Relaxed structures: C2/m Nb6C5(110) on I4/mmm BaO2(110)

4 cells of Nb6C5(110) on 6 of BaO2(110), with [1-12] along [001]; the film is strained by −3.4% and −3.9% in the plane and +2.4% along its normal. The learned potential PET-MAD placed the film on the substrate, for up to three pairs of terminations. DFT then relaxed up to 6 Å on each side of the interface, with the rest of the substrate held and the rest of the film rigid, and the same atoms of each slab alone.

The interface (42 Ba, 60 C, 72 Nb and 84 O atoms), relaxed in r2SCAN+rVV10:
258
Lattice="-5.3543 4.2127 0 -9.9437 -12.6382 0 0 0 44.8" pbc="T T F"
O -12.035 -10.99 6.59
O -8.866 -10.077 6.593
Ba -10.963 -8.429 6.583
O -13.055 -6.778 6.59
O -8.721 -6.778 6.59
O -9.886 -5.864 6.593
O -5.551 -5.864 6.593
Ba -11.983 -4.216 6.583
Ba -7.648 -4.216 6.583
O -9.741 -2.565 6.59
O -5.406 -2.565 6.59
O -6.571 -1.651 6.593
O -2.237 -1.651 6.593
Ba -8.668 -0.003 6.583
Ba -4.334 -0.004 6.583
O -6.426 1.648 6.59
O -3.257 2.562 6.593
Ba -5.354 4.209 6.583
O -10.38 -8.884 9.194
O -11.547 -7.967 9.2
O -7.212 -7.967 9.2
Ba -13.641 -6.323 9.228
Ba -9.307 -6.323 9.228
O -11.399 -4.671 9.194
O -7.065 -4.671 9.194
O -8.232 -3.755 9.2
O -3.898 -3.755 9.2
Ba -10.327 -2.11 9.228
Ba -5.992 -2.11 9.228
O -8.085 -0.458 9.194
O -3.75 -0.458 9.194
O -4.918 0.458 9.2
O -0.583 0.458 9.2
Ba -7.012 2.102 9.228
Ba -2.678 2.102 9.228
O -4.77 3.755 9.194
O -8.872 -10.071 11.911
Ba -10.964 -8.425 11.911
Ba -6.629 -8.425 11.911
O -13.055 -6.78 11.911
O -8.721 -6.78 11.911
O -9.892 -5.859 11.911
O -5.557 -5.859 11.911
Ba -7.649 -4.213 11.911
Ba -3.315 -4.213 11.911
O -9.741 -2.567 11.911
O -5.406 -2.567 11.911
O -6.577 -1.646 11.911
O -2.243 -1.646 11.911
Ba -4.334 0 11.911
Ba 0 0 11.911
O -6.426 1.646 11.911
O -2.092 1.646 11.911
O -3.263 2.567 11.911
Ba -8.286 -10.532 14.591
O -10.378 -8.886 14.591
O -11.549 -7.965 14.591
O -7.215 -7.965 14.591
Ba -9.306 -6.319 14.591
Ba -4.972 -6.319 14.591
O -11.398 -4.673 14.591
O -7.064 -4.673 14.591
O -8.235 -3.752 14.591
O -3.9 -3.752 14.591
Ba -5.992 -2.106 14.591
Ba -1.657 -2.106 14.591
O -8.083 -0.461 14.591
O -3.749 -0.461 14.591
O -4.92 0.461 14.591
O -0.586 0.461 14.591
Ba -2.677 2.106 14.591
O -4.769 3.752 14.591
O -8.872 -10.071 17.272
Ba -10.964 -8.425 17.272
Ba -6.629 -8.425 17.272
O -13.055 -6.78 17.272
O -8.721 -6.78 17.272
O -9.892 -5.859 17.272
O -5.557 -5.859 17.272
Ba -7.649 -4.213 17.272
Ba -3.315 -4.213 17.272
O -9.741 -2.567 17.272
O -5.406 -2.567 17.272
O -6.577 -1.646 17.272
O -2.243 -1.646 17.272
Ba -4.334 0 17.272
Ba 0 0 17.272
O -6.426 1.646 17.272
O -2.092 1.646 17.272
O -3.263 2.567 17.272
O -11.413 -4.678 19.796
Ba -5.906 -2.109 19.841
O -8.009 -0.449 19.849
Ba -8.342 -10.478 19.939
O -7.189 -7.944 19.877
Ba -10.213 -2.138 19.876
O -11.678 -8.039 19.961
Ba -9.285 -6.316 19.979
O -6.944 -4.696 20.028
O -8.102 -3.774 20.036
Ba -2.744 2.138 19.966
O -14.75 -8.833 20.147
O -3.819 -3.774 20.051
O -0.666 0.434 20.069
O -4.839 0.452 20.057
Ba -6.962 2.044 20.073
O -10.522 -8.943 20.161
O -3.652 -0.42 20.209
O -9.999 -6.212 22.204
O -6.285 -1.882 22.204
Ba -11.687 -4.323 22.454
O -10.202 -2.168 22.591
O -8.335 -10.487 22.65
Ba -6.905 -4.196 22.733
Ba -8.183 -0.517 22.776
Ba -10.176 -12.429 22.918
Ba -11.283 -8.059 22.922
Ba -4.47 -0.477 22.975
O -6.786 1.849 22.994
O -9.321 -3.048 23.43
O -8.597 -9.305 23.5
O -3.875 2.579 23.556
O -4.516 -3.162 23.727
O -6.218 1.137 24.215
O -10.822 -10.413 24.488
O -10.957 -5.134 24.644
Nb -9.643 -3.823 25.363
Nb -4.428 2.379 25.353
Nb -9.281 -9.291 25.454
Nb -4.388 -2.905 25.547
C -5.407 -6.45 25.831
C -0.326 -0.28 25.817
C -10.451 -7.688 25.866
C -5.542 -1.254 25.881
Nb -11.487 -11.142 26.208
Nb -11.689 -5.89 26.295
Nb -6.777 0.47 26.289
Nb -6.651 -4.837 26.443
C -12.848 -9.481 26.537
C -7.94 -3.109 26.482
C -2.752 -2.065 26.531
C -7.692 -8.439 26.552
Nb -14.041 -7.827 27.087
Nb -8.909 -6.786 27.108
Nb -9.131 -1.459 27.107
Nb -3.934 -0.39 27.072
C -9.97 -10.249 27.304
C -10.178 -4.979 27.342
C -5.223 1.366 27.303
C -5.063 -3.894 27.387
Nb -1.133 -1.115 27.627
Nb -11.268 -8.525 27.673
Nb -6.113 -7.463 27.701
Nb -6.332 -2.137 27.659
C -7.522 -0.425 28.127
C -2.343 0.591 28.139
C -12.478 -6.804 28.171
C -7.326 -5.715 28.169
Nb -8.467 -9.364 28.532
Nb -8.696 -4.061 28.526
Nb -3.512 -3 28.522
Nb -3.702 2.228 28.517
C -14.808 -8.62 28.914
C -9.646 -7.577 28.936
C -9.849 -2.283 28.94
C -4.69 -1.225 28.914
Nb -10.69 -11.193 29.287
Nb -10.889 -5.921 29.307
Nb -5.718 -4.833 29.327
Nb -5.911 0.419 29.303
Nb -13.185 -7.621 30.079
Nb -8.024 -6.572 30.078
Nb -8.217 -1.291 30.07
Nb -3.053 -0.243 30.072
C -9.07 -10.197 30.476
C -9.254 -4.927 30.471
C -4.091 -3.864 30.478
C -4.283 1.397 30.473
Nb -10.252 -8.423 30.903
Nb -10.444 -3.157 30.903
Nb -5.28 -2.104 30.903
Nb -5.472 3.162 30.903
C -11.57 -6.751 31.238
C -6.407 -5.698 31.238
C -6.598 -0.432 31.238
C -1.435 0.621 31.238
Nb -12.624 -10.326 31.721
Nb -7.461 -9.273 31.721
Nb -7.652 -4.007 31.721
Nb -2.489 -2.954 31.721
C -13.876 -8.568 32.016
C -8.713 -7.515 32.016
C -8.904 -2.249 32.016
C -3.741 -1.196 32.016
Nb -9.78 -11.026 32.313
Nb -9.971 -5.76 32.313
Nb -4.808 -4.707 32.313
Nb -4.999 0.559 32.313
C -11.022 -9.332 32.794
C -11.213 -4.067 32.794
C -6.05 -3.013 32.794
C -6.241 2.253 32.794
Nb -12.338 -7.66 33.133
Nb -7.174 -6.607 33.133
Nb -7.366 -1.341 33.133
Nb -2.203 -0.288 33.133
C -8.174 -10.103 33.566
C -8.366 -4.837 33.566
C -3.202 -3.784 33.566
C -3.394 1.482 33.566
Nb -9.422 -8.444 33.953
Nb -9.613 -3.179 33.953
Nb -4.45 -2.125 33.953
Nb -4.641 3.141 33.953
Nb -11.72 -10.176 34.711
Nb -11.911 -4.91 34.711
Nb -6.748 -3.857 34.711
Nb -6.939 1.409 34.711
C -12.933 -8.503 35.106
C -7.77 -7.45 35.106
C -7.961 -2.184 35.106
C -2.798 -1.131 35.106
Nb -8.763 -10.954 35.501
Nb -8.954 -5.688 35.501
Nb -3.791 -4.635 35.501
Nb -3.982 0.631 35.501
C -10.12 -9.29 35.892
C -10.311 -4.024 35.892
C -5.148 -2.971 35.892
C -5.339 2.295 35.892
Nb -11.297 -7.537 36.347
Nb -6.134 -6.484 36.347
Nb -6.325 -1.218 36.347
Nb -1.162 -0.165 36.347
C -12.58 -5.838 36.706
C -7.417 -4.785 36.706
C -7.608 0.481 36.706
C -2.445 1.535 36.706
Nb -13.646 -9.324 36.91
Nb -8.483 -8.271 36.91
Nb -8.674 -3.005 36.91
Nb -3.511 -1.952 36.91
C -9.521 -11.867 37.548
C -9.713 -6.601 37.548
C -4.549 -5.548 37.548
C -4.741 -0.282 37.548
Nb -10.825 -10.11 37.649
Nb -11.016 -4.844 37.649
Nb -5.853 -3.79 37.649
Nb -6.044 1.476 37.649
C -12.115 -8.46 38.187
C -6.952 -7.407 38.187
C -7.143 -2.141 38.187
C -1.98 -1.088 38.187
Nb -13.282 -6.846 38.457
Nb -8.119 -5.792 38.457
Nb -8.31 -0.526 38.457
Nb -3.147 0.527 38.457

The strained slab of C2/m Nb6C5(110) alone (60 C and 72 Nb atoms), relaxed in r2SCAN+rVV10:
132
Lattice="-5.3543 4.2127 0 -9.9437 -12.6382 0 0 0 25.92" pbc="T T F"
Nb -9.26 -9.289 6.517
Nb -9.451 -4.023 6.517
Nb -4.288 -2.969 6.517
Nb -4.479 2.296 6.517
C -10.432 -7.693 6.793
C -5.269 -6.64 6.793
C -5.46 -1.374 6.793
C -0.297 -0.321 6.793
Nb -11.515 -11.274 7.327
Nb -11.706 -6.009 7.327
Nb -6.543 -4.955 7.327
Nb -6.734 0.31 7.327
C -12.825 -9.54 7.427
C -7.662 -8.487 7.427
C -7.853 -3.221 7.427
C -2.69 -2.168 7.427
Nb -14.037 -7.87 8.049
Nb -8.873 -6.817 8.049
Nb -9.065 -1.551 8.049
Nb -3.901 -0.498 8.049
C -9.944 -10.303 8.274
C -10.136 -5.037 8.274
C -4.973 -3.984 8.274
C -5.164 1.282 8.274
Nb -11.233 -8.589 8.618
Nb -6.07 -7.535 8.618
Nb -6.261 -2.27 8.618
Nb -1.098 -1.216 8.618
C -12.421 -6.846 9.086
C -7.258 -5.792 9.086
C -7.449 -0.526 9.086
C -2.286 0.527 9.086
Nb -8.419 -9.402 9.46
Nb -8.611 -4.136 9.46
Nb -3.447 -3.082 9.46
Nb -3.639 2.183 9.46
C -14.768 -8.688 9.875
C -9.605 -7.635 9.875
C -9.797 -2.369 9.875
C -4.634 -1.316 9.875
Nb -10.63 -11.231 10.254
Nb -10.821 -5.965 10.254
Nb -5.658 -4.912 10.254
Nb -5.85 0.354 10.254
Nb -13.129 -7.692 11.02
Nb -7.966 -6.639 11.02
Nb -8.157 -1.373 11.02
Nb -2.994 -0.32 11.02
C -9.005 -10.255 11.413
C -9.197 -4.989 11.413
C -4.034 -3.936 11.413
C -4.225 1.33 11.413
Nb -10.191 -8.484 11.848
Nb -10.383 -3.218 11.848
Nb -5.219 -2.165 11.848
Nb -5.411 3.101 11.848
C -11.509 -6.812 12.182
C -6.346 -5.759 12.182
C -6.537 -0.493 12.182
C -1.374 0.56 12.182
Nb -12.563 -10.387 12.666
Nb -7.4 -9.333 12.666
Nb -7.591 -4.067 12.666
Nb -2.428 -3.014 12.666
C -13.815 -8.629 12.96
C -8.652 -7.575 12.96
C -8.843 -2.309 12.96
C -3.68 -1.256 12.96
Nb -9.719 -11.086 13.258
Nb -9.91 -5.82 13.258
Nb -4.747 -4.767 13.258
Nb -4.938 0.499 13.258
C -10.961 -9.393 13.739
C -11.152 -4.127 13.739
C -5.989 -3.074 13.739
C -6.18 2.192 13.739
Nb -12.277 -7.721 14.077
Nb -7.114 -6.667 14.077
Nb -7.305 -1.402 14.077
Nb -2.142 -0.348 14.077
C -8.113 -10.163 14.511
C -8.305 -4.897 14.511
C -3.142 -3.844 14.511
C -3.333 1.422 14.511
Nb -9.361 -8.505 14.897
Nb -9.552 -3.239 14.897
Nb -4.389 -2.186 14.897
Nb -4.58 3.08 14.897
Nb -11.659 -10.236 15.655
Nb -11.85 -4.971 15.655
Nb -6.687 -3.917 15.655
Nb -6.878 1.349 15.655
C -12.872 -8.563 16.05
C -7.709 -7.51 16.05
C -7.9 -2.244 16.05
C -2.737 -1.191 16.05
Nb -8.702 -11.015 16.445
Nb -8.893 -5.749 16.445
Nb -3.73 -4.696 16.445
Nb -3.921 0.57 16.445
C -10.059 -9.351 16.836
C -10.25 -4.085 16.836
C -5.087 -3.031 16.836
C -5.278 2.235 16.836
Nb -11.236 -7.598 17.291
Nb -6.073 -6.544 17.291
Nb -6.264 -1.278 17.291
Nb -1.101 -0.225 17.291
C -12.519 -5.898 17.651
C -7.356 -4.845 17.651
C -7.547 0.421 17.651
C -2.384 1.474 17.651
Nb -13.585 -9.384 17.854
Nb -8.422 -8.331 17.854
Nb -8.613 -3.065 17.854
Nb -3.45 -2.012 17.854
C -9.46 -11.928 18.493
C -9.652 -6.662 18.493
C -4.489 -5.608 18.493
C -4.68 -0.342 18.493
Nb -10.764 -10.17 18.593
Nb -10.955 -4.904 18.593
Nb -5.792 -3.851 18.593
Nb -5.983 1.415 18.593
C -12.054 -8.521 19.131
C -6.891 -7.468 19.131
C -7.082 -2.202 19.131
C -1.919 -1.148 19.131
Nb -13.221 -6.906 19.401
Nb -8.058 -5.853 19.401
Nb -8.249 -0.587 19.401
Nb -3.086 0.466 19.401
